Relaxed structures: P63/mmc Nb4AlC3(0001) on P63/mmc MoS2(0001)

1 cell of Nb4AlC3(0001) on 1 of MoS2(0001), with [2-1-10] along [11-20]; the film is strained by +1.3% and +1.3% in the plane and −0.9% along its normal. The learned potential PET-MAD placed the film on the substrate, for up to three pairs of terminations. DFT then relaxed up to 6 Å on each side of the interface, with the rest of the substrate held and the rest of the film rigid, and the same atoms of each slab alone.

The interface (1 Al, 3 C, 4 Mo, 4 Nb and 8 S atoms), relaxed in r2SCAN+rVV10:
20
Lattice="3.1748 0 0 -1.5874 2.7494 0 0 0 48" pbc="T T F"
S 1.586 0.918 7.392
Mo -0.002 1.833 8.947
S 1.585 0.918 10.503
S 0 1.833 13.553
Mo 1.587 0.916 15.109
S 0 1.833 16.664
S 1.587 0.916 19.754
Mo 0 1.833 21.31
S 1.587 0.916 22.865
S -0.009 1.832 25.938
Mo 1.582 0.914 27.474
S -0.003 1.829 29.149
Nb 1.584 0.912 30.922
C -0.006 1.83 32.149
Nb 1.582 2.748 33.442
C 1.582 0.914 34.75
Nb -0.008 1.831 36.07
C 1.579 2.747 37.362
Nb 1.579 0.915 38.52
Al 0 1.828 40.711

The strained slab of P63/mmc Nb4AlC3(0001) alone (1 Al, 3 C and 4 Nb atoms), relaxed in r2SCAN+rVV10:
8
Lattice="3.1748 0 0 -1.5874 2.7494 0 0 0 23.04" pbc="T T F"
Nb 1.571 0.916 6.665
C -0.013 1.83 7.774
Nb 1.581 2.743 9.088
C 1.577 0.912 10.425
Nb -0.011 1.829 11.735
C 1.576 2.745 13.027
Nb 1.576 0.913 14.185
Al -0.003 1.826 16.376

The interface (1 Al, 3 C, 4 Mo, 4 Nb and 8 S atoms), relaxed in r2SCAN+rVV10:
20
Lattice="3.1748 0 0 -1.5874 2.7494 0 0 0 48" pbc="T T F"
S 1.586 0.918 7.251
Mo -0.002 1.833 8.806
S 1.585 0.918 10.362
S 0 1.833 13.412
Mo 1.587 0.916 14.967
S 0 1.833 16.523
S 1.587 0.916 19.613
Mo 0 1.833 21.169
S 1.587 0.916 22.724
S 0.004 1.839 25.699
Mo 1.589 0.924 27.255
S 0.005 1.839 28.859
Al 0.011 1.841 31.207
Nb 1.598 0.925 33.304
C 0.015 0.007 34.498
Nb 0.019 1.837 35.775
C 1.603 0.923 37.099
Nb 0.015 0.01 38.383
C 0.015 1.841 39.74
Nb 1.603 0.924 40.835

The strained slab of P63/mmc Nb4AlC3(0001) alone (1 Al, 3 C and 4 Nb atoms), relaxed in r2SCAN+rVV10:
8
Lattice="3.1748 0 0 -1.5874 2.7494 0 0 0 23.04" pbc="T T F"
Al 0.018 1.844 6.646
Nb 1.597 0.932 8.843
C 0.013 0.013 10.037
Nb 0.017 1.844 11.319
C 1.603 0.928 12.641
Nb 0.017 0.015 13.926
C 0.016 1.846 15.282
Nb 1.604 0.929 16.377
